Relaxed structures: amorphous SiO2/HfO2 with an oxide layer of 50% Lu and 50% Th

Each slab has the added oxide between SiO2 below and HfO2 above. Learned potentials melted, quenched and relaxed it. DFT then relaxed only its middle, for up to 12 steps.

A slab (Hf24Lu4O110Si24Th4), relaxed in r2SCAN:
166
Lattice="10.5 0 0 0 10.5 0 0 0 29" pbc="T T F"
O 0.204 5.249 5.012
O 2.096 7.242 5.145
O 9.776 2.42 5.267
O 7.091 1.838 5.413
O 10 7.893 5.368
O 7.37 8.236 5.35
O 4.869 7.239 5.481
O 8.949 10.359 5.476
Si 0.604 6.722 5.633
Si 10.411 3.842 5.849
Si 8.625 1.405 5.899
Si 8.78 8.806 5.949
O 4.255 3.054 6.017
Si 3.409 7.758 5.99
O 3.461 9.398 6.015
Si 6.324 7.329 6.203
Si 5.748 2.313 6.3
O 1.421 3.504 6.432
O 7.015 5.874 6.392
O 5.224 0.851 6.821
O 9.135 4.276 6.762
Si 2.862 2.906 6.939
Si 3.783 0.12 7.046
O 2.651 1.291 7.008
O 6.499 3.457 7.172
Si 7.624 4.631 7.216
O 0.657 6.54 7.25
O 8.755 1.414 7.542
O 3.221 7.095 7.468
O 8.639 8.682 7.598
O 6.136 8.044 7.667
Si 1.826 6.92 8.291
O 3.176 3.6 8.397
O 3.758 9.966 8.507
Si 7.291 8.768 8.557
O 7.843 4.937 8.78
O 1.517 8.403 8.84
O 7.026 10.352 8.805
Si 8.153 1.016 8.995
O 2.289 5.941 9.487
Si 2.539 9.489 9.517
O 7.511 2.358 9.628
Si 2.524 4.315 9.655
O 9.353 0.438 9.916
O 1.549 0.193 10.01
O 1.096 3.732 10.071
Si 7.73 3.918 10.054
O 7.431 8.146 10.054
O 3.716 4.432 10.735
O 3.135 8.794 10.843
Si 0.119 0.196 10.874
O 6.441 4.467 10.861
O 9.066 3.926 10.966
O 0.152 6.006 11.116
Si 0.098 4.407 11.229
O 5.394 7.326 11.528
Si 5.09 3.949 11.573
Lu 3.49 6.737 11.609
Si 6.724 8.201 11.56
O 0.129 9.278 11.7
O 5.209 2.393 11.804
O 0.327 1.323 11.989
O 6.497 9.702 12.128
O 0.728 3.949 12.629
O 7.783 7.382 12.606
Lu 10.471 7.352 12.619
Lu 2.219 9.766 12.658
O 3.053 1.248 12.785
O 4.691 4.926 12.828
O 2.082 7.489 13.111
Th 5.218 0.692 13.285
Hf 1.379 2.227 13.472
O 3.909 9.354 13.852
Si 7.907 6.887 14.177
O 9.45 6.409 14.263
O 1.229 0.317 14.396
O 6.135 2.826 14.426
Hf 4.575 4.143 14.697
O 2.719 3.378 14.759
O 6.989 5.721 14.867
O 0.082 2.663 15.048
O 7.919 8.272 15.064
O 9.251 0.078 15.35
O 4.434 6.052 15.51
Th 2.938 7.773 15.482
O 0.527 8.649 15.488
O 6.616 10.419 15.451
Th 8.266 3.105 15.552
O 1.487 5.859 15.566
Si 0.37 10.279 15.653
O 4.338 0.923 15.818
Si 8.014 9.663 15.873
Hf 1.167 4.016 16.186
O 9.658 4.558 16.41
Si 5.294 10.262 16.447
O 4.677 8.821 16.486
O 4.935 3.811 16.665
Th 10.112 6.774 16.688
Hf 6.112 5.873 16.846
O 0.859 0.333 17.085
O 8.017 1.874 17.205
O 7.879 6.768 17.191
Hf 4.124 2.138 17.45
O 8.075 9.497 17.483
O 2.355 3.02 17.576
O 1.805 7.723 17.648
O 5.726 0.411 17.909
O 6.99 4.395 17.864
O 1.003 5.04 18.113
O 5.56 7.192 18.271
O 3.248 0.593 18.621
Hf 7.94 0.804 18.861
O 9.795 7.488 18.963
Lu 7.682 7.817 19.007
Hf 1.225 0.741 19.07
O 9.759 0.692 19.283
O 4.774 2.453 19.333
Hf 2.318 4.246 19.314
O 4.285 4.996 19.255
Hf 1.158 7.703 19.475
Hf 6.135 3.99 19.574
Hf 4.853 0.169 19.808
O 4.176 8.868 19.894
Hf 4.672 6.943 19.979
O 6.937 9.716 19.999
O 7.244 2.34 20.081
O 1.745 2.472 20.095
O 1.535 9.53 20.082
O 6.691 6.008 20.187
O 2.304 6.168 20.176
O 0.478 0.677 21.77
O 5.727 0.676 21.771
O 0.477 4.176 21.767
O 5.727 4.177 21.772
O 0.476 7.682 21.769
O 5.727 7.675 21.768
O 3.006 0.681 21.964
O 8.256 0.674 21.969
O 3.006 4.18 21.966
O 8.254 4.173 21.966
O 3.005 7.682 21.961
O 8.255 7.678 21.967
Hf 1.891 5.931 22.249
Hf 1.891 2.43 22.252
Hf 7.14 2.424 22.256
Hf 7.141 5.925 22.254
Hf 1.888 9.431 22.25
Hf 7.14 9.426 22.255
Hf 4.475 0.677 23.355
Hf 9.728 0.675 23.357
Hf 4.477 4.178 23.357
Hf 9.728 4.175 23.353
Hf 4.475 7.679 23.352
Hf 9.727 7.678 23.355
O 0.523 2.429 23.725
O 5.772 2.426 23.729
O 0.524 5.93 23.723
O 5.773 5.93 23.728
O 0.519 9.431 23.725
O 5.766 9.426 23.723
O 3.33 2.43 23.781
O 8.581 2.426 23.783
O 3.331 5.931 23.776
O 8.583 5.925 23.778
O 3.324 9.43 23.78
O 8.576 9.427 23.788

A slab (Hf24Lu4O110Si24Th4), relaxed in r2SCAN:
166
Lattice="10.5 0 0 0 10.5 0 0 0 29" pbc="T T F"
O 7.592 0.254 5.123
O 5.003 0.852 5.113
O 8.409 8.034 5.128
O 10.147 10.115 5.349
O 2.281 0.068 5.399
O 7.334 5.437 5.5
O 4.732 4.597 5.563
O 6.743 2.852 5.668
Si 8.635 9.6 5.65
Si 6.46 1.243 5.783
O 2.041 4.934 5.836
Si 3.574 0.929 5.911
O 3.147 2.494 5.866
O 9.927 5.965 5.933
Si 8.407 6.592 5.958
Si 6.264 4.363 6.118
Si 3.355 4.049 6.251
Si 0.918 10.482 6.297
Si 0.693 5.272 6.704
O 0.814 1.424 7.02
O 8.428 9.501 7.259
O 3.861 0.274 7.387
O 6.341 0.931 7.375
O 0.218 3.897 7.369
O 7.872 6.981 7.45
O 0.94 9.397 7.501
O 5.873 8.886 7.566
O 6.105 4.55 7.75
O 3.555 4.084 7.877
O 1.153 6.205 7.932
Si 7.405 8.448 7.955
Si 5.293 10.36 8.028
Si 0.314 2.493 8.11
O 9.287 2.164 8.503
Si 4.897 4.13 8.79
Si 0.912 9.499 9.143
Si 0.969 6.48 9.477
O 1.144 2.568 9.552
O 5.148 2.796 9.594
O 7.442 8.472 9.575
O 4.964 10.22 9.619
O 10.219 10.493 9.629
O 4.795 5.488 9.713
O 0.603 8.018 9.662
Si 9.047 1.18 9.783
O 2.375 9.821 9.839
O 7.547 0.804 10.064
O 10.287 5.593 10.146
O 2.294 6.083 10.286
Si 3.774 9.495 10.61
Si 3.823 6.258 10.734
O 4.074 7.892 10.792
Lu 5.718 1.377 10.921
O 9.536 2.092 11.064
Si 0.6 2.488 11.107
Si 7.658 8.313 11.166
O 9.26 8.248 11.394
O 7.038 6.859 11.629
Si 10.343 5.252 11.726
O 0.75 3.908 11.928
O 4.132 10.387 11.902
O 1.295 1.333 12.008
O 3.962 5.415 12.139
O 8.849 4.962 12.24
O 7.083 9.465 12.164
O 6.355 4.315 12.28
O 4.44 2.565 12.364
Si 7.376 5.568 12.529
O 0.422 6.545 12.563
Si 10.26 8.054 12.637
Si 4.769 4.113 12.717
O 0.926 9.198 12.664
Si 0.847 0.276 13.173
O 9.904 0.446 13.879
Lu 4.364 0.833 13.923
O 9.306 8.147 13.94
O 7.288 5.833 14.125
O 2.087 0.494 14.263
O 6.599 1.633 14.304
O 4.697 4.145 14.337
Th 7.678 10.086 14.252
O 5.36 9.661 14.755
Th 6.641 3.792 15.359
Lu 8.687 6.84 15.51
O 2.907 8.097 15.739
Th 2.095 3.072 15.847
O 3.955 1.681 15.907
O 7.387 8.42 15.856
O 0.562 5.009 16.02
Lu 1.689 9.85 16.101
O 8.485 4.735 16.172
O 3.157 4.946 16.321
O 0.264 8 16.41
O 0.704 1.539 16.538
Hf 1.888 6.53 16.496
Th 5.218 8.351 16.586
O 5.778 5.895 16.745
O 5.865 3.168 17.545
O 6.032 10.37 17.546
Hf 9.724 4.756 17.746
O 3.294 10.21 17.695
Hf 4.667 1.323 17.887
O 8.655 2.874 17.89
O 3.326 3.044 17.945
Hf 4.571 4.906 17.947
O 8.739 6.708 17.865
O 3.488 6.781 17.961
O 0.728 10.025 18.028
O 8.791 10.119 18.012
Hf 10.069 1.348 18.297
O 0.832 6.255 18.326
Hf 10.028 8.372 18.349
O 0.65 3.435 18.376
O 6.314 8.196 18.925
Hf 7.228 10.102 19.265
Hf 7.295 3.085 19.379
O 6.126 4.978 19.417
O 6.149 1.414 19.482
Hf 7.401 6.61 19.456
Hf 2.214 10.076 19.471
Hf 2.168 2.959 19.556
Hf 2.326 6.828 19.592
O 0.972 1.294 19.749
O 8.742 4.834 19.779
O 0.961 8.361 19.771
O 3.507 1.313 19.85
O 3.206 4.871 19.864
O 8.669 1.392 19.951
O 8.667 8.326 19.964
O 3.473 8.463 20.007
O 2.281 3.12 21.586
O 7.53 3.123 21.597
O 2.279 6.624 21.59
O 7.526 6.625 21.603
O 2.277 10.115 21.586
O 7.524 10.118 21.599
O 4.81 3.119 21.787
O 10.057 3.121 21.791
O 4.809 6.619 21.784
O 10.055 6.621 21.791
O 4.806 10.117 21.792
O 10.053 10.116 21.795
Hf 3.696 1.367 22.069
Hf 8.945 1.368 22.081
Hf 3.695 4.868 22.069
Hf 8.943 4.869 22.084
Hf 3.692 8.367 22.072
Hf 8.939 8.369 22.085
Hf 1.035 3.117 23.174
Hf 6.28 3.117 23.181
Hf 1.029 6.617 23.177
Hf 6.274 6.618 23.184
Hf 1.033 10.115 23.176
Hf 6.278 10.117 23.184
O 2.328 1.365 23.54
O 2.328 4.864 23.543
O 5.133 1.369 23.603
O 7.575 1.37 23.552
O 10.388 1.369 23.604
O 5.131 4.871 23.601
O 7.574 4.865 23.558
O 10.387 4.871 23.605
O 2.328 8.37 23.55
O 5.131 8.365 23.603
O 7.574 8.373 23.564
O 10.386 8.365 23.608

A slab (Hf24Lu4O110Si24Th4), relaxed in r2SCAN:
166
Lattice="10.5 0 0 0 10.5 0 0 0 30" pbc="T T F"
O 1.678 7.81 5.498
O 2.26 10.498 5.731
O 1.025 2.388 5.94
O 1.518 5.007 5.996
O 9.948 6.637 5.963
O 4.038 8.484 6.15
O 7.526 5.428 6.269
Si 1.042 6.544 6.279
Si 2.509 8.99 6.256
Si 2.102 1.363 6.606
O 3.497 2.172 6.596
O 5.216 6.1 6.631
O 5.747 3.474 6.67
Si 0.705 3.779 6.715
O 9.637 4.157 6.689
O 5.687 0.768 6.756
Si 9.001 5.64 6.817
Si 6.244 4.941 7.116
Si 4.978 2.168 7.21
Si 4.938 7.596 7.158
O 6.199 8.6 7.431
O 2.074 9.091 7.809
O 1.365 6.654 7.878
Si 6.011 10.142 7.897
O 1.629 1.094 8.154
O 0.963 3.523 8.317
O 8.922 6.267 8.309
O 4.189 7.248 8.527
O 7.383 0.137 8.565
O 9.574 1.588 8.614
O 6.573 4.87 8.723
Si 1.471 7.997 8.804
O 4.911 2.234 8.853
O 4.709 10.22 8.923
Si 0.591 2.062 8.958
O 10.448 8.305 9.231
Si 8.236 1.189 9.433
O 7.425 2.591 9.407
Si 6.042 3.373 9.384
O 2.688 5.028 9.595
Si 9.724 6.813 9.598
Si 3.484 6.476 9.804
O 0.124 5.528 10.093
O 2.33 7.625 10.112
O 0.93 2.735 10.419
Si 1.327 4.418 10.356
Si 4.746 10.154 10.602
O 5.384 3.624 10.812
O 8.746 7.285 10.766
O 8.668 1.103 11.013
O 4.38 6.244 11.084
O 6.038 0.467 11.249
O 5.004 8.676 11.257
O 3.473 0.315 11.434
O 7.261 5.309 11.423
Si 6.304 4.192 11.988
O 1.66 4.58 11.951
Si 8.181 6.491 12.053
Si 8.526 1.91 12.453
O 7.252 3.008 12.585
O 7.091 7.516 12.687
Si 5.602 8.118 12.69
Lu 3.452 5.454 12.769
Si 6.203 0.434 12.88
Si 3.382 0.664 13.04
O 9.789 2.624 13.035
O 9.3 5.915 13.005
O 5.281 4.441 13.2
O 7.682 0.816 13.393
O 4.919 1.36 13.45
O 2.226 1.699 13.524
O 5.855 9.509 13.548
Lu 0.186 4.503 13.665
O 4.7 7.177 13.678
O 3.252 9.92 14.049
O 2.012 5.766 14.254
Lu 6.182 3.253 14.819
O 0.229 0.281 14.882
Si 1.349 1.435 14.918
O 7.058 5.406 15.153
O 0.873 2.899 15.498
Hf 5.378 6.431 15.549
O 10.276 5.436 15.697
O 4.701 4.403 15.818
O 7.92 3.03 16.064
Th 4.233 10.214 16.054
O 2.324 1.01 16.201
Hf 1.686 6.081 16.153
O 5.63 1.555 16.309
O 5.479 8.384 16.375
O 3.63 6.656 16.605
Th 10.115 9.578 16.69
Th 8.456 5.158 16.897
O 8.201 0.059 16.977
O 8.771 7.655 17.256
Hf 7.265 1.698 17.406
O 1.096 7.551 17.352
Hf 1.144 2.697 17.602
O 6.034 6.084 17.617
O 1.903 4.74 17.653
O 0.093 1.002 18.004
O 9.91 3.73 18.121
Th 4.386 4.306 18.056
O 3.604 9.36 18.168
Hf 4.903 7.643 18.327
O 2.995 2.472 18.444
O 6.792 3.621 18.409
O 6.833 8.433 19.044
O 9.96 9.338 19.042
O 9.837 6.127 19.25
O 3.627 6.21 19.16
Hf 1.538 6.385 19.214
Hf 8.771 7.838 19.152
O 6.45 1.161 19.268
Hf 10.076 0.743 19.966
O 0.814 2.542 19.994
Hf 9.911 4.11 20.147
O 8.724 2.305 20.169
Hf 2.977 9.342 20.18
Hf 6.797 3.116 20.334
O 4.777 3.521 20.274
O 1.63 7.96 20.252
O 4.735 8.373 20.279
Hf 6.291 9.911 20.281
Lu 2.941 2.306 20.593
O 1.448 0.206 20.726
O 8.026 4.779 20.738
O 1.18 5.08 20.721
O 4.423 0.355 20.795
O 8.222 10.26 20.78
O 2.924 3.847 22.403
O 6.426 3.847 22.404
O 9.927 3.849 22.406
O 2.926 9.097 22.392
O 6.423 9.1 22.393
O 9.926 9.102 22.391
O 2.925 1.123 22.587
O 6.425 1.124 22.59
O 9.925 1.128 22.588
O 2.926 6.371 22.598
O 6.426 6.372 22.596
O 9.926 6.374 22.586
Hf 1.175 0.009 22.874
Hf 4.674 0.007 22.872
Hf 8.175 0.01 22.873
Hf 1.175 5.257 22.887
Hf 4.675 5.257 22.888
Hf 8.176 5.256 22.888
Hf 2.925 2.589 23.983
Hf 6.425 2.589 23.985
Hf 9.926 2.59 23.986
Hf 2.926 7.845 23.979
Hf 6.427 7.846 23.979
Hf 9.926 7.844 23.973
O 1.174 9.135 24.345
O 4.673 9.136 24.346
O 8.172 9.135 24.342
O 1.175 1.44 24.405
O 4.674 1.441 24.403
O 8.175 1.44 24.407
O 1.177 3.883 24.359
O 4.674 3.882 24.357
O 8.174 3.882 24.361
O 1.171 6.695 24.409
O 4.676 6.696 24.411
O 8.179 6.697 24.408

A slab (Hf24Lu4O110Si24Th4), relaxed in r2SCAN:
166
Lattice="10.5 0 0 0 10.5 0 0 0 30" pbc="T T F"
O 5.72 2.302 5.525
O 0.426 2.668 5.46
O 3.056 2.138 5.582
O 8.345 2.953 5.612
O 6.562 4.777 6.091
Si 6.883 3.196 6.22
Si 9.728 3.36 6.321
Si 4.426 1.811 6.373
Si 1.737 2.535 6.416
O 10.031 4.957 6.446
O 4.343 6.039 6.415
O 3.531 8.483 6.493
O 1.696 6.511 6.594
O 4.562 0.267 6.749
Si 3.181 6.99 6.995
Si 5.746 5.693 7.14
O 1.871 3.975 7.184
Si 0.891 5.282 7.286
O 1.403 1.349 7.492
O 6.633 6.939 7.628
Si 4.098 9.515 7.616
O 4.299 2.592 7.796
O 6.863 2.815 7.815
O 9.836 2.84 7.875
O 9.449 0.381 8.35
Si 0.095 1.511 8.447
O 5.412 4.876 8.501
O 5.341 8.984 8.505
Si 5.512 3.273 8.615
O 3.284 7.019 8.63
O 7.892 8.933 8.677
O 0.522 5.616 8.824
Si 6.588 8.017 8.832
O 2.936 9.624 8.768
Si 8.581 10.105 9.476
Si 2.864 8.255 9.683
O 0.575 1.75 9.987
O 5.602 2.661 10.072
O 1.361 7.813 10.11
Si 0.578 6.405 10.211
O 6.407 7.313 10.217
O 7.419 0.449 10.28
O 9.547 9.585 10.652
O 9.586 6.689 10.78
O 3.661 8.481 11.081
O 1.307 5.406 11.309
Si 0.727 1.908 11.576
Si 5.937 3.062 11.591
Lu 6.191 5.889 11.645
Si 6.894 0.23 11.805
O 7.282 3.943 11.838
O 4.744 4.022 12.048
O 5.847 9.555 12.018
O 10.37 3.243 12.072
O 2.155 2.287 12.197
O 0.225 0.568 12.338
Si 9.672 9.827 12.258
O 3.689 0.382 12.4
O 6.317 1.659 12.373
Si 9.256 6.928 12.368
Si 4.25 9.351 12.361
Si 0.57 4.669 12.547
O 8.241 0.018 12.732
O 7.722 6.886 12.762
O 9.955 8.335 12.816
O 9.818 5.546 13.053
Si 2.978 1.462 13.364
O 5.318 6.185 13.477
O 3.966 8.742 13.787
Th 8.375 2.653 13.866
O 1.538 4.609 13.855
Lu 3.962 4.725 13.977
O 3.799 2.519 14.264
O 2.074 0.775 14.539
O 10.31 2.171 14.759
Lu 6.938 6.341 14.802
O 10.254 9.996 14.935
O 2.877 6.355 14.99
O 7.463 4.277 15.123
Si 1.437 5.656 15.245
Si 0.556 0.81 15.272
O 7.188 1.696 15.3
O 0.256 6.668 15.334
O 8.041 7.882 15.607
O 4.76 4.244 15.998
Th 3.46 8.383 15.977
O 5.445 7.133 16.228
Hf 6.304 3.042 16.447
Lu 10.04 8.383 16.422
O 1.671 4.633 16.476
Th 2.875 2.643 16.685
O 1.055 1.159 16.825
O 1.574 9.143 16.808
O 5.099 9.793 16.763
Hf 6.84 8.801 16.917
O 8.457 10.01 17.069
O 4.904 1.826 17.252
O 6.612 3.979 18.206
Th 5.112 5.79 18.206
O 3.105 6.795 18.18
O 0.033 6.745 18.287
O 6.891 7.34 18.294
O 0.075 3.934 18.455
O 3.29 4.081 18.481
O 10.231 9.197 18.621
O 3.332 9.367 18.589
Hf 1.461 10.318 18.551
Hf 1.412 5.415 18.666
Hf 4.843 0.206 18.773
Hf 8.747 0.12 18.938
O 2.857 1.425 18.889
O 6.71 9.868 18.851
O 8.168 1.986 19.321
O 0.062 1.108 19.455
O 5.226 1.796 20.014
Hf 10.11 2.986 20.031
Hf 6.79 3.185 20.121
O 5.048 7.006 20.12
Hf 10.27 7.77 20.101
Hf 3.238 8.003 20.138
Hf 3.454 2.964 20.162
Hf 6.854 8.148 20.173
O 1.583 6.69 20.349
O 8.486 7.026 20.386
O 1.56 3.901 20.537
O 5.018 4.283 20.544
O 1.568 9.359 20.488
O 4.887 9.519 20.597
O 8.515 9.551 20.618
O 8.506 4.132 20.661
O 3.271 8.266 22.245
O 6.775 8.261 22.247
O 10.269 8.265 22.244
O 3.272 3.014 22.251
O 6.779 3.011 22.255
O 10.27 3.013 22.255
O 3.273 0.292 22.441
O 6.772 0.288 22.436
O 10.269 0.292 22.438
O 3.269 5.538 22.448
O 6.772 5.538 22.447
O 10.267 5.539 22.446
Hf 1.517 4.424 22.737
Hf 5.02 4.426 22.738
Hf 8.52 4.421 22.741
Hf 1.519 9.677 22.725
Hf 5.021 9.675 22.728
Hf 8.521 9.671 22.724
Hf 3.272 1.76 23.833
Hf 6.773 1.754 23.834
Hf 10.269 1.756 23.834
Hf 3.268 7.014 23.831
Hf 6.771 7.011 23.833
Hf 10.268 7.013 23.83
O 8.521 3.048 24.216
O 1.522 3.051 24.208
O 5.019 3.052 24.208
O 1.517 8.305 24.197
O 5.016 8.306 24.203
O 8.52 8.303 24.203
O 1.52 0.61 24.253
O 5.025 0.61 24.256
O 8.519 0.605 24.254
O 1.517 5.864 24.261
O 5.02 5.866 24.26
O 8.518 5.862 24.264

A slab (Hf24Lu4O110Si24Th4), relaxed in r2SCAN:
166
Lattice="10.5 0 0 0 10.5 0 0 0 29" pbc="T T F"
O 8.34 2.939 5.005
O 9.342 5.638 5.244
O 2.795 9.296 5.435
O 4.373 0.968 5.593
O 0.444 3.66 5.603
O 0.24 7.899 5.568
Si 9.357 4.074 5.691
O 2.63 5.498 5.709
O 7.881 7.636 5.965
O 5.598 9.187 6.015
O 5.832 3.13 6.133
Si 9.432 7.019 6.112
Si 4.148 9.952 6.14
O 2.979 3.093 6.21
Si 1.805 4.212 6.335
O 5.072 6.774 6.303
Si 1.552 8.604 6.308
Si 4.413 2.364 6.441
Si 7.42 2.819 6.413
Si 6.339 7.835 6.579
Si 3.541 6.37 6.758
O 8.438 3.956 7.089
O 2.469 7.542 7.172
O 0.802 9.751 7.171
O 7.462 1.465 7.346
O 9.897 6.681 7.652
O 3.784 10.035 7.733
O 1.189 4.68 7.791
O 4.423 2.023 8.029
O 3.766 5.393 8.032
O 6.7 7.83 8.157
Si 0.62 0.262 8.411
O 9.77 1.144 8.397
O 1.883 1.278 8.411
Si 3.447 0.871 8.594
Si 0.252 5.694 8.652
Si 8.202 1.289 8.801
O 9.744 4.804 9.514
O 0.926 6.889 9.542
Si 4.056 5.267 9.622
O 7.735 10.465 9.605
Si 6.541 7.321 9.701
O 0.686 9.964 9.841
O 7.833 2.519 9.852
O 5.259 6.342 9.903
O 3.892 0.512 10.074
O 4.587 3.863 10.219
O 7.964 6.664 10.265
O 2.614 5.332 10.393
O 6.228 8.601 10.611
Si 9.039 5.548 10.758
Si 1.488 6.368 10.958
Si 7.001 9.976 10.989
Si 7.618 3.009 11.39
Si 0.901 10.284 11.421
O 5.903 0.575 11.497
O 8.289 4.458 11.632
O 10.434 5.949 11.629
Si 4.086 0.537 11.714
O 0.239 1.239 11.739
Si 4.617 3.484 11.81
O 2.474 10.306 11.866
O 3.827 2.12 12.145
O 6.18 3.164 12.091
O 2.168 6.987 12.222
O 7.972 9.732 12.251
O 0.364 9.13 12.414
O 8.327 2.013 12.456
O 4.133 4.727 12.728
Si 9.881 1.82 12.981
O 4.443 10.18 13.138
Lu 2.736 8.657 13.405
O 10.46 3.169 13.611
Th 0.655 5.356 14.014
Th 9.232 8.651 13.979
Th 6.454 0.624 14.051
O 9.607 0.654 14.093
Si 4.221 5.451 14.221
O 4.323 7.093 14.189
O 9.075 6.412 14.317
O 6.862 9.009 14.601
O 1.176 7.529 14.653
O 5.536 4.933 14.974
O 2.805 4.953 14.984
O 4.884 1.795 15.197
O 3.357 9.116 15.416
O 1.64 0.708 15.454
Hf 5.288 8.235 15.836
O 7.775 1.196 15.945
Hf 10.263 0.859 16.034
O 10.186 9.274 15.989
O 0.166 5.03 16.122
Hf 3.487 0.59 16.195
Lu 8.254 5.593 16.213
Lu 5.099 3.56 16.508
O 6.945 7.31 16.725
O 5.452 10.121 16.65
Th 1.695 8.077 16.773
O 0.227 2.57 17.139
Hf 1.685 4.12 17.227
O 3.107 2.319 17.26
O 6.899 4.432 17.304
O 4.048 7.314 17.281
O 3.661 4.632 17.737
O 2.713 9.924 17.736
Hf 7.229 0.885 17.79
O 9.458 0.459 17.87
O 9.062 6.431 18.035
O 1.465 5.986 18.328
O 5.588 2.309 18.474
O 8.208 2.522 18.517
Hf 7.432 7.518 18.653
O 7.573 9.507 18.651
Hf 4.04 6.261 19.041
Hf 10.167 2.302 19.15
O 1.541 3.382 19.136
O 0.769 8.484 19.051
Hf 3.508 2.709 19.291
Lu 6.887 3.89 19.349
O 6.022 6.293 19.261
Hf 9.627 9.778 19.516
O 0.822 0.58 19.643
Hf 10.369 6.227 19.57
Hf 2.403 9.768 19.693
O 9.472 4.455 19.958
O 3.499 7.974 20.019
O 3.615 0.877 20.081
O 4.209 4.405 20.137
O 9.034 7.799 20.106
O 8.945 0.968 20.247
O 2.364 2.681 21.771
O 7.616 2.681 21.761
O 2.365 6.18 21.772
O 7.616 6.18 21.761
O 2.364 9.683 21.772
O 7.615 9.682 21.762
O 4.89 2.676 21.967
O 10.143 2.678 21.962
O 4.89 6.176 21.965
O 10.143 6.178 21.96
O 4.89 9.677 21.967
O 10.142 9.676 21.963
Hf 9.029 0.927 22.247
Hf 9.029 4.427 22.246
Hf 9.03 7.926 22.246
Hf 3.777 0.927 22.259
Hf 3.777 4.426 22.258
Hf 3.778 7.926 22.257
Hf 6.366 2.676 23.348
Hf 6.366 6.175 23.347
Hf 6.366 9.675 23.349
Hf 1.112 2.676 23.354
Hf 1.111 6.176 23.354
Hf 1.112 9.676 23.354
O 2.406 0.93 23.731
O 7.659 0.929 23.719
O 2.406 4.427 23.73
O 7.659 4.428 23.717
O 2.407 7.929 23.728
O 7.658 7.928 23.716
O 5.219 0.926 23.779
O 10.466 0.927 23.774
O 5.219 4.426 23.779
O 10.465 4.428 23.776
O 5.219 7.925 23.779
O 10.465 7.925 23.776
